Relaxed structures: Fd-3m LaPt2(111) on P63/mmc Nd(0001)

4 cells of LaPt2(111) on 9 of Nd(0001), with [1-10] along [11-20]; the film is strained by +0.4% and +0.4% in the plane and −0.2% along its normal. The learned potential PET-MAD placed the film on the substrate, for up to three pairs of terminations. DFT then relaxed up to 6 Å on each side of the interface, with the rest of the substrate held and the rest of the film rigid, and the same atoms of each slab alone.

The interface (24 La, 36 Nd and 48 Pt atoms), relaxed in r2SCAN+rVV10:
108
Lattice="11.0721 0 0 -5.5361 9.5887 0 0 0 38.4" pbc="T T F"
Nd 0.012 2.121 7.224
Nd 3.702 2.121 7.224
Nd 7.393 2.121 7.224
Nd -1.834 5.317 7.224
Nd 1.857 5.317 7.224
Nd 5.548 5.317 7.224
Nd -3.679 8.514 7.224
Nd 0.012 8.514 7.224
Nd 3.702 8.514 7.224
Nd -1.83 3.185 10.041
Nd 1.861 3.185 10.041
Nd 5.552 3.185 10.041
Nd -3.675 6.381 10.041
Nd 0.015 6.381 10.041
Nd 3.706 6.381 10.041
Nd -5.521 9.578 10.041
Nd -1.83 9.578 10.041
Nd 1.861 9.578 10.041
Nd 5.82 1.282 12.796
Nd 9.509 0.977 12.874
Nd 7.262 4.391 12.887
Nd 5.233 7.092 12.987
Nd -3.242 9.559 13.11
Nd 3.469 3.819 13.267
Nd -0.252 4.412 13.303
Nd 1.447 7.833 13.291
Nd 0.995 2.112 15.483
Nd -2.337 6.748 15.542
Nd 8.445 2.463 15.695
Nd 4.696 1.031 15.768
Nd 1.867 5.824 15.801
Nd 4.675 8.757 15.756
Nd 5.805 4.987 16.059
Nd 1.766 9.024 18.067
Pt 9.901 0.931 18.242
Nd -0.747 4.004 18.205
Pt 7.596 5.996 18.177
Nd -3.84 9.336 18.207
La 3.046 3.351 18.391
Pt 4.541 0.812 18.533
Pt 1.596 5.933 18.562
La 7.022 2.822 19.085
La 4.574 7.058 19.057
La -1.083 7.374 19.195
Pt 0.249 0.161 20.721
Pt 8.61 0.19 20.654
Pt -1.126 2.554 20.74
Pt -2.433 5.004 20.707
Pt 5.889 5.009 20.731
Pt -3.811 7.391 20.708
Pt 3.1 0.193 20.807
Pt 5.882 0.178 20.814
Pt 4.537 2.578 20.802
Pt 0.33 4.998 20.814
Pt 3.115 5.053 20.804
Pt 1.713 7.419 20.823
La 1.671 2.573 22.052
La 7.295 2.556 22.445
La 4.461 7.461 22.435
La -1.035 7.406 22.515
Pt -1.089 4.197 22.991
Pt 4.506 4.212 23.004
Pt -3.854 8.977 22.984
Pt 1.76 9.03 23.018
La 7.24 5.791 23.531
La 4.43 1.04 23.576
La 10.091 1.035 23.575
La 1.735 5.721 23.584
Pt 1.716 1.009 25.236
Pt 7.252 1.009 25.236
Pt 0.331 3.403 25.231
Pt 3.105 3.403 25.235
Pt 5.867 3.403 25.231
Pt 8.641 3.403 25.235
Pt -1.052 5.804 25.236
Pt 4.484 5.804 25.236
Pt -2.437 8.198 25.231
Pt 0.337 8.198 25.235
Pt 3.099 8.198 25.231
Pt 5.873 8.198 25.235
La 4.481 1.01 26.918
La 10.017 1.01 26.918
La 1.713 5.804 26.918
La 7.249 5.804 26.918
Pt 1.715 2.607 27.475
Pt 7.251 2.607 27.475
Pt -1.053 7.402 27.475
Pt 4.483 7.402 27.475
La -1.052 4.208 27.958
La 4.484 4.208 27.958
La -3.82 9.003 27.958
La 1.716 9.003 27.958
Pt 0.321 1.811 29.729
Pt 3.114 1.792 29.719
Pt 5.857 1.811 29.729
Pt 8.65 1.792 29.719
Pt 1.734 4.222 29.725
Pt 7.27 4.222 29.725
Pt -2.447 6.605 29.729
Pt 0.346 6.586 29.719
Pt 3.089 6.605 29.729
Pt 5.882 6.586 29.719
Pt -1.034 9.016 29.725
Pt 4.502 9.016 29.725
La -1.065 4.219 31.227
La 4.471 4.219 31.227
La -3.833 9.014 31.227
La 1.703 9.014 31.227

The strained slab of Fd-3m LaPt2(111) alone (24 La and 48 Pt atoms), relaxed in r2SCAN+rVV10:
72
Lattice="11.0721 0 0 -5.5361 9.5887 0 0 0 25.92" pbc="T T F"
Pt 4.657 0.997 6.659
Pt 10.082 1.077 6.661
Pt 1.591 5.791 6.666
Pt 7.329 6.077 6.662
La 7.251 2.297 6.938
La 1.513 2.871 6.944
La -1.002 7.46 6.938
La 4.908 7.672 6.912
Pt 4.556 2.682 8.837
Pt 3.11 5.058 8.846
Pt 5.895 5.121 8.838
Pt 8.697 0.25 8.881
Pt 0.396 0.34 8.886
Pt 3.157 0.329 8.883
Pt 5.91 0.253 8.896
Pt -1.065 2.688 8.876
Pt -2.442 5.084 8.882
Pt 0.332 5.092 8.907
Pt 1.763 7.441 8.886
Pt -3.752 7.507 8.912
La 1.765 2.696 10.435
La 7.275 2.706 10.42
La 4.506 7.455 10.412
La -1.024 7.483 10.455
Pt 4.521 4.284 11.04
Pt -1.021 4.285 11.072
Pt -3.784 9.086 11.073
Pt 1.748 9.075 11.07
La 4.528 1.091 11.609
La 10.06 1.077 11.604
La 1.76 5.873 11.615
La 7.285 5.875 11.613
Pt 1.747 1.089 13.295
Pt 7.283 1.089 13.295
Pt 0.362 3.483 13.29
Pt 3.136 3.483 13.294
Pt 5.898 3.483 13.29
Pt 8.672 3.483 13.294
Pt -1.021 5.883 13.295
Pt 4.515 5.883 13.295
Pt -2.406 8.277 13.29
Pt 0.368 8.277 13.294
Pt 3.13 8.277 13.29
Pt 5.904 8.277 13.294
La 4.512 1.089 14.977
La 10.048 1.089 14.977
La 1.744 5.884 14.977
La 7.28 5.884 14.977
Pt 1.746 2.687 15.534
Pt 7.282 2.687 15.534
Pt -1.022 7.481 15.534
Pt 4.514 7.481 15.534
La -1.021 4.288 16.017
La 4.515 4.288 16.017
La -3.789 9.082 16.017
La 1.747 9.082 16.017
Pt 0.352 1.891 17.788
Pt 3.145 1.871 17.779
Pt 5.888 1.891 17.788
Pt 8.681 1.871 17.779
Pt 1.765 4.301 17.784
Pt 7.301 4.301 17.784
Pt -2.416 6.685 17.788
Pt 0.377 6.665 17.779
Pt 3.12 6.685 17.788
Pt 5.913 6.665 17.779
Pt -1.003 9.096 17.784
Pt 4.533 9.096 17.784
La -1.034 4.299 19.286
La 4.502 4.299 19.286
La -3.803 9.093 19.286
La 1.734 9.093 19.286

The interface (24 La, 36 Nd and 48 Pt atoms), relaxed in r2SCAN+rVV10:
108
Lattice="11.0721 0 0 -5.5361 9.5887 0 0 0 36" pbc="T T F"
Nd 0.012 2.121 6.526
Nd 3.702 2.121 6.526
Nd 7.393 2.121 6.526
Nd -1.834 5.317 6.526
Nd 1.857 5.317 6.526
Nd 5.548 5.317 6.526
Nd -3.679 8.514 6.526
Nd 0.012 8.514 6.526
Nd 3.702 8.514 6.526
Nd -1.83 3.185 9.344
Nd 1.861 3.185 9.344
Nd 5.552 3.185 9.344
Nd -3.675 6.381 9.344
Nd 0.015 6.381 9.344
Nd 3.706 6.381 9.344
Nd -5.521 9.578 9.344
Nd -1.83 9.578 9.344
Nd 1.861 9.578 9.344
Nd 1.774 1.09 12.176
Nd 5.622 1.12 12.194
Nd -1.863 7.318 12.193
Nd 3.681 4.234 12.406
Nd 5.539 7.465 12.42
Nd 9.237 1.041 12.511
Nd 0.022 4.233 12.515
Nd 7.398 4.235 12.543
Nd 1.773 7.486 12.464
Nd -1.78 9.512 14.605
Nd 0.331 0.051 15.323
Nd 1.974 2.876 15.269
Nd 5.415 3.019 15.292
Nd -3.614 6.526 15.299
Nd 7.148 0.194 15.429
Nd -0.287 6.458 15.44
Nd -1.752 3.118 15.513
Nd 3.73 6.328 15.491
La -1.787 9.501 17.791
La 3.892 9.311 17.948
La 1.168 4.596 17.963
La 6.699 4.582 17.965
Pt 0.994 1.469 18.107
Pt 6.724 1.452 18.132
Pt -1.649 6.109 18.118
Pt 3.9 6.174 18.329
La 1.013 7.847 18.912
La 3.916 2.983 18.967
La -4.379 7.791 18.963
La -1.628 2.965 19.097
Pt 2.483 0.613 20.48
Pt 5.26 0.614 20.49
Pt 8.012 0.584 20.542
Pt -0.271 5.418 20.541
Pt -1.668 7.793 20.486
Pt -0.261 0.587 20.568
Pt 1.127 2.994 20.579
Pt 6.656 2.988 20.593
Pt -3.025 5.396 20.585
Pt 2.504 5.399 20.599
Pt 5.276 5.391 20.598
Pt 3.88 7.781 20.593
La -1.66 2.999 22.344
La 3.867 2.997 22.283
La -4.429 7.804 22.28
La 1.09 7.804 22.265
Pt 1.089 4.606 22.816
Pt 6.652 4.599 22.828
Pt -1.663 9.395 22.773
Pt 3.865 9.407 22.813
La 1.109 1.4 23.343
La 6.645 1.4 23.343
La -1.659 6.195 23.343
La 3.877 6.195 23.343
Pt 3.876 1.403 25.032
Pt 9.412 1.403 25.032
Pt -0.271 3.797 25.032
Pt 2.492 3.797 25.027
Pt 5.265 3.797 25.032
Pt 8.028 3.797 25.027
Pt 1.108 6.198 25.032
Pt 6.644 6.198 25.032
Pt -3.039 8.592 25.032
Pt -0.276 8.591 25.027
Pt 2.497 8.592 25.032
Pt 5.26 8.591 25.027
La 1.104 1.402 26.739
La 6.64 1.402 26.739
La -1.664 6.197 26.739
La 3.872 6.197 26.739
Pt -1.662 2.999 27.217
Pt 3.874 2.999 27.217
Pt -4.43 7.794 27.217
Pt 1.106 7.794 27.217
La 1.105 4.602 28.362
La 6.641 4.602 28.362
La -1.663 9.396 28.362
La 3.873 9.396 28.362
Pt -0.251 2.192 29.388
Pt 2.467 2.191 29.386
Pt 5.285 2.192 29.388
Pt 8.003 2.191 29.386
Pt -1.662 4.634 29.384
Pt 3.874 4.634 29.384
Pt -3.019 6.987 29.388
Pt -0.301 6.986 29.386
Pt 2.517 6.987 29.388
Pt 5.235 6.986 29.386
Pt -4.43 9.429 29.384
Pt 1.106 9.429 29.384

The strained slab of Fd-3m LaPt2(111) alone (24 La and 48 Pt atoms), relaxed in r2SCAN+rVV10:
72
Lattice="11.0721 0 0 -5.5361 9.5887 0 0 0 25.6" pbc="T T F"
La 6.643 4.537 7.045
La 1.198 4.557 7.091
La -1.916 9.234 7.072
La 3.802 9.503 7.061
Pt 1.054 1.343 7.606
Pt 6.699 1.408 7.591
Pt 3.773 6.103 7.6
Pt -1.819 6.198 7.605
La 1.031 7.815 8.222
La 3.942 2.861 8.254
La -1.65 3.065 8.274
La 6.407 7.683 8.265
Pt 2.441 0.549 9.849
Pt 5.203 0.547 9.816
Pt 1.071 2.964 9.849
Pt 5.204 5.33 9.844
Pt -0.296 5.378 9.795
Pt 3.79 7.759 9.847
Pt 7.98 0.567 9.872
Pt 10.738 0.555 9.857
Pt 6.613 2.962 9.877
Pt 2.446 5.343 9.878
Pt 7.973 5.362 9.898
Pt -1.715 7.756 9.868
La 3.798 2.964 11.593
La 9.356 2.965 11.6
La -4.482 7.765 11.594
La 1.044 7.753 11.58
Pt 1.034 4.564 12.107
Pt 6.575 4.559 12.117
Pt 3.825 9.346 12.111
Pt -1.706 9.363 12.107
La 1.052 1.36 12.646
La 6.588 1.36 12.646
La -1.716 6.154 12.646
La 3.82 6.154 12.646
Pt 3.819 1.363 14.336
Pt 9.355 1.363 14.336
Pt -0.328 3.757 14.335
Pt 2.435 3.757 14.33
Pt 5.208 3.757 14.335
Pt 7.971 3.757 14.33
Pt 1.051 6.157 14.336
Pt 6.587 6.157 14.336
Pt -3.096 8.551 14.335
Pt -0.333 8.551 14.33
Pt 2.44 8.551 14.335
Pt 5.203 8.551 14.33
La 1.047 1.362 16.042
La 6.583 1.362 16.042
La -1.721 6.156 16.042
La 3.815 6.156 16.042
Pt 3.817 2.959 16.52
Pt 9.353 2.959 16.52
Pt 1.049 7.753 16.52
Pt 6.585 7.753 16.52
La 1.048 4.561 17.666
La 6.584 4.561 17.666
La -1.72 9.355 17.666
La 3.816 9.355 17.666
Pt -0.308 2.152 18.691
Pt 2.41 2.151 18.689
Pt 5.228 2.152 18.691
Pt 7.946 2.151 18.689
Pt -1.719 4.594 18.687
Pt 3.817 4.594 18.687
Pt -3.076 6.946 18.691
Pt -0.358 6.945 18.689
Pt 2.46 6.946 18.691
Pt 5.178 6.945 18.689
Pt -4.487 9.388 18.687
Pt 1.049 9.388 18.687

The interface (24 La, 36 Nd and 48 Pt atoms), relaxed in r2SCAN+rVV10:
108
Lattice="11.0721 0 0 -5.5361 9.5887 0 0 0 38.4" pbc="T T F"
Nd 0.012 2.121 7.47
Nd 3.702 2.121 7.47
Nd 7.393 2.121 7.47
Nd -1.834 5.317 7.47
Nd 1.857 5.317 7.47
Nd 5.548 5.317 7.47
Nd -3.679 8.514 7.47
Nd 0.012 8.514 7.47
Nd 3.702 8.514 7.47
Nd -1.83 3.185 10.288
Nd 1.861 3.185 10.288
Nd 5.552 3.185 10.288
Nd -3.675 6.381 10.288
Nd 0.015 6.381 10.288
Nd 3.706 6.381 10.288
Nd -5.521 9.578 10.288
Nd -1.83 9.578 10.288
Nd 1.861 9.578 10.288
Nd 1.847 0.985 13.001
Nd 5.593 7.213 13.022
Nd -0.199 4.399 13.111
Nd 3.9 4.389 13.121
Nd 9.088 1.212 13.158
Nd 5.383 1.114 13.504
Nd 1.872 7.433 13.478
Nd -1.887 7.602 13.636
Nd 7.466 4.17 13.906
Nd 1.911 3.296 15.141
Nd 5.221 9.199 15.222
Nd 3.327 6.417 16.55
Nd -0.277 5.737 16.637
Nd -3.782 6.667 16.603
Nd 7.671 0.34 16.655
Nd 5.111 2.857 16.657
Nd 2.546 0.463 16.803
Nd -0.749 2.417 16.834
La -0.429 8.594 17.912
La 7.769 3.886 18.109
La 2.287 3.802 18.289
La 5.068 8.642 18.304
Pt 6.436 1.444 19.372
Pt -1.866 6.242 19.372
Pt 0.916 1.431 19.544
Pt 3.725 1.413 19.46
Pt 9.195 1.465 19.5
Pt -0.494 3.844 19.499
Pt 0.934 6.254 19.456
Pt -3.205 8.597 19.464
Pt 2.287 8.61 19.482
Pt 5.078 3.85 19.57
Pt 3.7 6.216 19.596
Pt 6.44 6.209 19.57
La -0.467 8.631 21.186
La 7.873 3.805 21.302
La 2.285 3.799 21.42
La 5.079 8.665 21.427
Pt -0.483 2.25 21.786
Pt 5.101 2.204 21.771
Pt -3.193 7.014 21.772
Pt 2.29 7.027 21.792
La 2.345 0.609 22.284
La 7.786 0.619 22.266
La -0.474 5.482 22.255
La 5.087 5.423 22.369
Pt 5.085 0.633 24.029
Pt 10.621 0.633 24.029
Pt 0.93 3.026 24.024
Pt 3.695 3.028 24.029
Pt 6.466 3.026 24.024
Pt 9.232 3.028 24.029
Pt 2.317 5.428 24.029
Pt 7.853 5.428 24.029
Pt -1.838 7.82 24.024
Pt 0.927 7.822 24.029
Pt 3.698 7.82 24.024
Pt 6.463 7.822 24.029
La 2.312 0.626 25.703
La 7.848 0.626 25.703
La -0.456 5.42 25.703
La 5.08 5.42 25.703
Pt 2.312 3.825 26.249
Pt 7.848 3.825 26.249
Pt -0.457 8.619 26.249
Pt 5.08 8.619 26.249
La -0.455 2.226 26.852
La 5.081 2.226 26.852
La -3.223 7.021 26.852
La 2.313 7.021 26.852
Pt 2.313 2.231 28.459
Pt 7.849 2.231 28.459
Pt -1.837 4.622 28.463
Pt 0.929 4.628 28.47
Pt 3.699 4.622 28.463
Pt 6.465 4.628 28.47
Pt -0.455 7.025 28.459
Pt 5.081 7.025 28.459
Pt -4.605 9.416 28.463
Pt -1.839 9.423 28.47
Pt 0.931 9.416 28.463
Pt 3.697 9.423 28.47
La -0.467 2.23 30.371
La 5.069 2.23 30.371
La -3.235 7.025 30.371
La 2.301 7.025 30.371
Pt 2.296 0.656 30.668
Pt 7.832 0.656 30.668
Pt -0.472 5.45 30.668
Pt 5.064 5.45 30.668

The strained slab of Fd-3m LaPt2(111) alone (24 La and 48 Pt atoms), relaxed in r2SCAN+rVV10:
72
Lattice="11.0721 0 0 -5.5361 9.5887 0 0 0 25.92" pbc="T T F"
La 2.543 3.768 6.684
La 8.053 3.766 6.682
La -0.241 8.564 6.682
La 5.315 8.554 6.677
Pt 1.13 1.243 8.168
Pt 6.66 1.242 8.152
Pt 3.87 1.465 8.16
Pt 9.4 1.478 8.172
Pt -0.077 3.78 8.177
Pt 5.454 3.774 8.161
Pt -1.632 6.043 8.165
Pt 3.904 6.04 8.16
Pt 1.11 6.261 8.169
Pt 6.645 6.254 8.161
Pt -2.852 8.569 8.162
Pt 2.695 8.574 8.171
La 2.578 3.755 9.931
La 8.118 3.757 9.934
La -0.187 8.547 9.932
La 5.346 8.554 9.924
Pt -0.192 2.153 10.395
Pt 5.343 2.155 10.393
Pt 2.579 6.948 10.394
Pt -2.961 6.951 10.394
La 2.574 0.561 10.947
La 8.113 0.561 10.946
La -0.19 5.356 10.945
La 5.344 5.359 10.948
Pt -0.181 0.556 12.649
Pt 5.355 0.556 12.649
Pt 1.2 2.948 12.644
Pt 6.737 2.948 12.644
Pt -1.57 2.95 12.65
Pt 3.966 2.95 12.65
Pt -2.949 5.35 12.649
Pt 2.587 5.35 12.649
Pt -4.338 7.745 12.65
Pt -1.568 7.743 12.644
Pt 1.198 7.745 12.65
Pt 3.969 7.743 12.644
La 2.583 0.548 14.323
La 8.119 0.548 14.323
La -0.186 5.342 14.323
La 5.351 5.342 14.323
Pt 2.582 3.748 14.869
Pt 8.118 3.748 14.869
Pt -0.186 8.542 14.869
Pt 5.35 8.542 14.869
La -0.185 2.149 15.472
La 5.351 2.149 15.472
La -2.953 6.943 15.472
La 2.583 6.943 15.472
Pt 2.584 2.153 17.079
Pt 8.12 2.153 17.079
Pt -1.567 4.544 17.084
Pt 3.969 4.544 17.084
Pt 1.2 4.551 17.09
Pt 6.736 4.551 17.09
Pt -0.184 6.947 17.079
Pt 5.352 6.947 17.079
Pt -4.335 9.339 17.084
Pt -1.568 9.345 17.09
Pt 1.201 9.339 17.084
Pt 3.968 9.345 17.09
La -0.196 2.153 18.991
La 5.34 2.153 18.991
La -2.964 6.947 18.991
La 2.572 6.947 18.991
Pt 2.566 0.579 19.288
Pt 8.102 0.579 19.288
Pt -0.202 5.373 19.288
Pt 5.335 5.373 19.288
